Relaxed surfaces of La2F2P (P-3m1)

Miller indices refer to the conventional cell with roughly a = 4.1 Å, c = 6.9 Å. A slab's termination, or an adsorbate's site, needn't be the most stable one. Unless it was free, the lattice is the bulk crystal's, which may come from another functional.

A (0001) slab (4 F, 4 La and 2 P atoms), relaxed in r2SCAN:
10
Lattice="4.1409 0 0 -2.0705 3.5861 0 0 0 28.2463" pbc="T T F"
F 0 2.391 7.874
La 2.07 1.195 8.915
P 0 0 10.602
La 0 2.391 12.313
F 2.07 1.195 13.391
F 0 2.391 14.855
La 2.07 1.195 15.934
P 0 0 17.644
La 0 2.391 19.331
F 2.07 1.195 20.372

A (0001) slab with La2P beyond the crystal's formula (6 F, 8 La and 4 P atoms), relaxed in r2SCAN:
18
Lattice="4.1409 0 0 0 7.1723 0 0 0 28.2463" pbc="T T F"
F 2.07 5.987 7.871
La 2.07 1.089 8.922
La 0 4.874 8.853
P 2.07 3.592 10.571
P 0 7.157 10.66
La 0 2.396 12.282
La 2.07 5.961 12.331
F 2.07 1.225 13.383
F 0 4.761 13.41
F 0 2.411 14.836
F 2.07 5.947 14.863
La 2.07 1.211 15.915
La 0 4.776 15.965
P 0 0.015 17.586
P 2.07 3.581 17.675
La 2.07 6.083 19.324
La 0 2.298 19.393
F 2.07 1.185 20.375
